Relaxed point defects in WIr2Tc (Ama2)

Each is one defect in a periodic cell, named by the atoms that it adds and removes. Nearby atoms may have rearranged, and its site needn't be the most stable one. Unless it was free, the lattice is the bulk crystal's, which may come from another functional.

One W vacancy (Ir24Tc12W11), relaxed in r2SCAN:
47
Lattice="0 -9.5416 0 0 4.7708 -8.3168 8.7546 -4.7708 -2.7723" pbc="T T T"
Ir 7.665 -5.559 -9.739
Ir 5.476 -4.007 -9.697
Tc 7.666 -0.78 -9.683
Tc 5.429 0.745 -9.689
Ir 1.091 3.172 -8.352
W 7.685 -7.95 -8.337
Ir 5.476 -6.378 -8.337
Ir 7.658 -3.175 -8.329
Ir 3.298 -3.149 -8.346
W 5.505 -1.579 -8.297
W 3.285 1.575 -8.297
Tc 1.093 -3.985 -6.966
Ir 3.295 -0.787 -6.96
Ir 7.666 -10.315 -6.946
Ir 5.472 -8.776 -6.936
Tc 3.273 -5.549 -6.912
Tc 7.656 -5.544 -6.901
Tc 5.463 -4.005 -6.912
Ir 1.1 0.766 -6.944
Ir 7.669 -7.956 -5.579
Ir 3.302 -7.948 -5.555
W 3.279 -3.173 -5.561
Ir 1.099 -1.579 -5.579
Ir 5.502 -1.59 -5.554
W 1.103 -6.377 -5.549
W 5.475 -6.354 -5.536
W 7.669 -3.202 -5.531
Ir 7.65 -5.563 -4.156
Ir 3.285 -5.544 -4.176
Ir 1.097 -4.001 -4.184
Ir 5.472 -3.994 -4.158
Tc 1.103 0.771 -4.153
Tc 7.733 -10.352 -4.066
Tc 5.527 -8.795 -4.136
Tc 3.3 -0.771 -4.125
Ir 7.628 -12.702 -2.8
W 3.267 -7.973 -2.761
W 7.658 -7.965 -2.752
Ir 1.097 -6.365 -2.831
Ir 5.44 -6.367 -2.778
Ir 3.271 -3.184 -2.803
W 1.09 -1.548 -2.775
W 5.441 -11.13 -2.749
Ir 3.287 -10.329 -1.385
Ir 1.092 -8.753 -1.391
Tc 1.095 -3.999 -1.402
Tc 3.219 -5.581 -1.297

One Tc vacancy (Ir24Tc11W12), relaxed in r2SCAN:
47
Lattice="0 -9.5416 0 0 4.7708 -8.3168 8.7546 -4.7708 -2.7723" pbc="T T T"
Ir 7.658 -5.567 -9.707
Ir 5.48 -3.992 -9.703
Tc 7.662 -0.747 -9.713
Tc 5.444 0.777 -9.681
W 7.663 -7.983 -8.355
Ir 5.468 -6.376 -8.324
Ir 3.288 -3.196 -8.315
Ir 7.667 -3.181 -8.337
W 1.098 -1.626 -8.311
W 5.481 -1.58 -8.326
W 3.276 1.566 -8.317
Ir 1.092 3.199 -8.321
Ir 7.662 -10.321 -6.943
Ir 5.47 -8.764 -6.941
Tc 7.665 -5.552 -6.913
Tc 3.275 -5.52 -6.94
Tc 5.495 -3.99 -6.911
Ir 3.275 -0.794 -6.937
Ir 1.092 0.765 -6.937
Ir 3.284 -7.954 -5.568
Ir 7.651 -7.943 -5.572
W 1.096 -6.36 -5.561
W 3.269 -3.214 -5.584
Ir 1.095 -1.6 -5.571
Ir 5.465 -1.604 -5.57
W 5.462 -6.34 -5.548
W 7.659 -3.199 -5.543
Ir 3.282 -5.553 -4.166
Ir 7.67 -5.543 -4.157
Ir 1.089 -4.003 -4.172
Ir 5.457 -3.984 -4.163
Tc 7.653 -10.313 -4.146
Tc 5.472 -8.77 -4.145
Tc 3.293 -0.777 -4.143
Tc 1.099 0.767 -4.129
Ir 7.651 -12.735 -2.774
W 5.465 -11.127 -2.767
W 3.278 -7.966 -2.77
W 7.669 -7.975 -2.771
Ir 1.091 -6.372 -2.803
Ir 5.475 -6.371 -2.786
Ir 3.272 -3.172 -2.797
W 1.085 -1.593 -2.771
Ir 3.274 -10.315 -1.388
Ir 1.096 -8.769 -1.376
Tc 3.267 -5.547 -1.374
Tc 1.087 -3.992 -1.372

One Ir vacancy (Ir23Tc12W12), relaxed in r2SCAN:
47
Lattice="0 -9.5416 0 0 4.7708 -8.3168 8.7546 -4.7708 -2.7723" pbc="T T T"
Ir 7.657 -5.542 -9.711
Ir 5.478 -3.991 -9.698
Tc 7.653 -0.76 -9.681
Tc 5.495 0.785 -9.683
W 7.69 -7.987 -8.271
Ir 5.483 -6.38 -8.336
Ir 3.294 -3.165 -8.343
Ir 7.656 -3.174 -8.335
W 1.1 -1.568 -8.313
W 5.49 -1.563 -8.306
W 3.286 1.577 -8.302
Ir 1.097 3.169 -8.348
Ir 7.693 -10.286 -6.935
Ir 5.47 -8.764 -6.922
Tc 7.678 -5.563 -6.925
Tc 3.289 -5.535 -6.908
Tc 1.1 -3.981 -6.916
Tc 5.46 -3.989 -6.905
Ir 3.289 -0.772 -6.943
Ir 1.098 0.795 -6.94
Ir 3.28 -7.943 -5.562
Ir 7.669 -7.949 -5.577
Ir 1.095 -1.599 -5.582
Ir 5.454 -1.603 -5.568
W 1.094 -6.308 -5.502
W 5.46 -6.341 -5.533
W 3.255 -3.215 -5.497
W 7.655 -3.203 -5.538
Tc 7.669 -10.313 -4.167
Ir 3.251 -5.516 -4.16
Ir 7.657 -5.548 -4.157
Tc 3.285 -0.789 -4.153
Tc 5.466 -8.764 -4.144
Ir 5.472 -3.997 -4.149
Tc 1.094 0.781 -4.147
Ir 7.661 -12.704 -2.798
W 5.467 -11.121 -2.768
W 3.286 -7.974 -2.764
W 7.663 -7.965 -2.757
Ir 1.094 -6.403 -2.77
Ir 5.479 -6.365 -2.794
Ir 3.272 -3.177 -2.807
W 1.091 -1.601 -2.779
Ir 3.293 -10.318 -1.382
Ir 1.095 -8.784 -1.382
Tc 3.267 -5.538 -1.392
Tc 1.093 -4.001 -1.392
